Relaxed structures: Pnma TaVO5(010) on Fd-3m Si(111)

1 cell of TaVO5(010) on 6 of Si(111), with [001] along [1-21]; the film is strained by −3.1% and −4.3% in the plane and +2.7% along its normal. The learned potential PET-MAD placed the film on the substrate, for up to three pairs of terminations. DFT then relaxed up to 6 Å on each side of the interface, with the rest of the substrate held and the rest of the film rigid, and the same atoms of each slab alone.

The interface (6 H, 70 O, 96 Si, 14 Ta and 14 V atoms), relaxed in r2SCAN+rVV10:
200
Lattice="0 6.6516 0 -11.5209 0 0 0 0 60.48" pbc="T T F"
H -11.509 0.006 7.553
H -7.669 0.006 7.553
H -3.829 0.006 7.553
H -9.589 3.332 7.553
H -5.749 3.332 7.553
H -1.909 3.332 7.553
Si -11.512 0.004 9.046
Si -7.672 0.004 9.046
Si -3.832 0.004 9.046
Si -9.592 3.33 9.046
Si -5.752 3.33 9.046
Si -1.911 3.33 9.046
Si -9.593 1.111 9.803
Si -5.753 1.111 9.803
Si -1.913 1.111 9.803
Si -11.513 4.437 9.803
Si -7.673 4.437 9.803
Si -3.833 4.437 9.803
Si -9.591 1.112 12.152
Si -5.751 1.112 12.152
Si -1.911 1.112 12.152
Si -11.512 4.438 12.152
Si -7.671 4.438 12.152
Si -3.831 4.438 12.152
Si -11.511 2.22 12.931
Si -7.671 2.22 12.931
Si -3.831 2.22 12.931
Si -9.591 5.546 12.931
Si -5.751 5.546 12.931
Si -1.911 5.546 12.931
Si -7.681 2.217 15.278
Si -3.84 2.217 15.278
Si 0 2.217 15.278
Si -9.601 5.543 15.278
Si -5.76 5.543 15.278
Si -1.92 5.543 15.278
Si -7.681 0 16.062
Si -3.84 0 16.062
Si 0 0 16.062
Si -9.601 3.326 16.062
Si -5.76 3.326 16.062
Si -1.92 3.326 16.062
Si -7.681 0 18.413
Si -3.84 0 18.413
Si 0 0 18.413
Si -9.601 3.326 18.413
Si -5.76 3.326 18.413
Si -1.92 3.326 18.413
Si -9.601 1.109 19.197
Si -5.76 1.109 19.197
Si -1.92 1.109 19.197
Si -7.681 4.434 19.197
Si -3.84 4.434 19.197
Si 0 4.434 19.197
Si -9.601 1.109 21.549
Si -5.76 1.109 21.549
Si -1.92 1.109 21.549
Si -7.681 4.434 21.549
Si -3.84 4.434 21.549
Si 0 4.434 21.549
Si -7.681 2.217 22.333
Si -3.84 2.217 22.333
Si 0 2.217 22.333
Si -9.601 5.543 22.333
Si -5.76 5.543 22.333
Si -1.92 5.543 22.333
Si -7.681 2.217 24.685
Si -3.84 2.217 24.685
Si 0 2.217 24.685
Si -9.601 5.543 24.685
Si -5.76 5.543 24.685
Si -1.92 5.543 24.685
Si -7.681 0 25.468
Si -3.84 0 25.468
Si 0 0 25.468
Si -9.601 3.326 25.468
Si -5.76 3.326 25.468
Si -1.92 3.326 25.468
Si -3.808 0.001 27.832
Si -0.045 0.001 27.81
Si -9.605 3.321 27.814
Si -5.737 3.327 27.815
Si -7.668 6.616 27.808
Si -1.935 3.34 27.868
Si -9.621 1.072 28.499
Si -5.744 1.098 28.549
Si -7.671 4.39 28.598
Si -11.51 4.45 28.616
Si -1.914 1.137 28.712
Si -3.858 4.462 28.69
Si -9.637 1.067 30.815
Si -5.756 1.01 30.87
Si -7.607 4.394 30.948
Si -0.02 4.503 30.981
Si -1.917 1.146 31.132
Si -3.958 4.555 31.075
Si -7.699 2.097 31.57
Si -11.419 2.287 31.736
Si -3.935 2.284 31.686
Si -9.5 5.522 31.696
Si -1.948 5.543 31.878
Si -5.9 5.599 32.035
O -7.926 1.551 33.135
O -10.943 2.506 33.343
O -4.14 2.335 33.358
O -9.182 5.479 33.423
V -10.232 3.921 34.147
O -3.658 6.405 34.21
Ta -7.753 0.087 34.364
O -0.138 4.893 34.418
V -4.435 1.199 34.641
Ta -1.916 5.513 34.565
O -6.089 0.907 34.917
O -2.674 4.08 35.396
O -8.748 0.894 35.65
O -7.253 5.272 35.585
O -9.624 3.454 35.665
O -1.444 0.24 35.755
O -3.799 1.753 36.088
O -4.943 4.356 36.86
Ta -9.097 2.167 37.141
O -7.352 3.057 37.135
V -6.637 4.604 37.056
V -0.902 1.03 37.238
O -10.754 1.087 37.19
O -1.445 2.623 37.234
Ta -3.291 3.394 37.153
O -2.642 4.672 38.345
O -8.384 1.016 38.441
O -9.86 3.293 38.537
O -6.924 5.463 38.486
O -3.942 2.277 38.609
O -1.391 0.285 38.665
O -0.363 4.578 39.917
Ta -7.741 0.085 39.95
O -6.135 1.199 39.965
V -4.449 1.337 39.957
V -10.249 4.169 39.977
Ta -2.068 5.519 39.957
O -9.32 5.59 39.951
O -3.831 6.425 39.962
O -1.371 0.153 41.335
O -8.491 1.181 41.294
O -3.961 2.081 41.404
O -2.656 4.437 41.381
O -6.949 5.594 41.41
O -9.998 3.394 41.462
V -0.901 0.89 42.796
O -10.736 1.03 42.81
Ta -9.132 2.144 42.795
O -1.522 2.453 42.804
O -7.556 3.297 42.789
Ta -3.284 3.362 42.801
O -4.99 4.301 42.762
V -6.624 4.714 42.822
O -8.38 1.052 44.139
O -1.39 0.144 44.24
O -3.976 2.078 44.186
O -2.697 4.444 44.225
O -9.918 3.291 44.253
O -6.874 5.487 44.309
Ta -7.741 0.085 45.637
V -4.449 1.337 45.644
O -0.363 4.578 45.604
Ta -2.068 5.519 45.644
O -9.32 5.59 45.638
O -3.831 6.425 45.649
O -6.135 1.199 45.652
V -10.249 4.169 45.664
O -1.371 0.153 47.022
O -8.491 1.181 46.98
O -3.961 2.081 47.09
O -9.998 3.394 47.149
O -2.656 4.437 47.068
O -6.949 5.594 47.096
O -10.631 1 48.343
V -0.761 1.007 48.331
O -7.356 3.149 48.346
O -1.391 2.551 48.396
Ta -9.037 2.249 48.514
Ta -3.31 3.281 48.48
V -6.571 4.678 48.465
O -4.864 4.34 48.642
O -1.147 0.18 49.848
O -3.741 1.853 49.781
O -9.896 3.536 49.779
O -7.091 5.408 49.817
O -8.481 1.209 49.998
O -2.57 4.321 50.027
Ta -1.749 5.582 51.032
O -5.728 0.43 51.288
Ta -7.69 0.187 51.409
V -4.191 1.207 51.364
V -10.077 4.127 51.423
O -0.224 4.879 51.798
O -8.852 5.31 51.802
O -2.981 6.592 51.992
O -4.208 2.404 52.385
O -9.966 2.905 52.39
O -7.899 1.098 52.858

The strained slab of Pnma TaVO5(010) alone (70 O, 14 Ta and 14 V atoms), relaxed in r2SCAN+rVV10:
98
Lattice="0 6.6516 0 -11.5209 0 0 0 0 33.6" pbc="T T F"
O -7.885 0.953 6.739
O -4.282 2.384 7.313
O -9.982 2.866 7.396
O -2.866 0.013 7.715
O -0.095 4.993 7.965
O -8.679 5.187 7.974
Ta -7.631 0.144 8.234
O -5.683 0.284 8.35
V -4.186 1.162 8.299
V -10.024 4.125 8.329
Ta -1.721 5.541 8.659
O -2.6 4.149 9.418
O -8.471 1.302 9.499
O -3.797 1.788 9.897
O -9.937 3.56 9.985
O -1.321 6.573 10.117
O -7.156 5.697 10.2
O -4.851 4.338 10.891
Ta -8.974 2.185 11.081
Ta -3.29 3.291 11.096
O -10.619 1.005 11.235
O -1.399 2.518 11.173
O -7.36 3.189 11.244
V -6.518 4.701 11.303
V -0.752 0.991 11.396
O -8.283 0.932 12.395
O -2.586 4.568 12.381
O -3.913 2.17 12.577
O -9.823 3.172 12.674
O -1.272 0.337 12.848
O -6.67 5.364 12.854
O -0.348 4.544 13.933
Ta -7.727 0.051 13.966
O -6.121 1.165 13.98
V -4.435 1.304 13.972
V -10.234 4.135 13.992
Ta -2.054 5.484 13.972
O -9.306 5.556 13.967
O -3.817 6.391 13.977
O -8.477 1.148 15.309
O -1.357 0.119 15.351
O -3.947 2.047 15.419
O -2.641 4.403 15.396
O -6.935 5.56 15.425
O -9.984 3.36 15.478
V -0.887 0.856 16.812
O -10.722 0.996 16.825
Ta -9.118 2.11 16.81
O -1.508 2.419 16.82
O -7.542 3.263 16.804
Ta -3.27 3.328 16.816
O -4.976 4.267 16.777
V -6.61 4.68 16.837
O -8.366 1.018 18.154
O -3.962 2.044 18.201
O -2.683 4.41 18.24
O -1.376 0.11 18.256
O -9.904 3.257 18.268
O -6.86 5.453 18.325
O -0.348 4.544 19.619
Ta -7.727 0.051 19.652
O -6.121 1.165 19.667
V -4.435 1.304 19.659
V -10.234 4.135 19.679
Ta -2.054 5.484 19.659
O -9.306 5.556 19.654
O -3.817 6.391 19.664
O -1.357 0.119 21.037
O -8.477 1.148 20.996
O -3.947 2.047 21.106
O -2.641 4.403 21.083
O -6.935 5.56 21.112
O -9.984 3.36 21.164
V -0.747 0.973 22.347
O -10.617 0.966 22.358
O -1.377 2.517 22.411
O -7.342 3.115 22.361
Ta -9.023 2.215 22.529
Ta -3.296 3.247 22.495
V -6.557 4.644 22.481
O -4.85 4.306 22.657
O -3.727 1.819 23.796
O -9.882 3.502 23.794
O -7.077 5.374 23.832
O -1.133 0.146 23.864
O -8.467 1.175 24.014
O -2.555 4.287 24.042
Ta -1.735 5.548 25.047
O -5.713 0.396 25.304
Ta -7.676 0.153 25.425
V -4.177 1.173 25.38
V -10.063 4.093 25.439
O -0.21 4.845 25.813
O -8.838 5.276 25.818
O -2.967 6.558 26.008
O -4.194 2.37 26.4
O -9.951 2.871 26.406
O -7.885 1.064 26.873
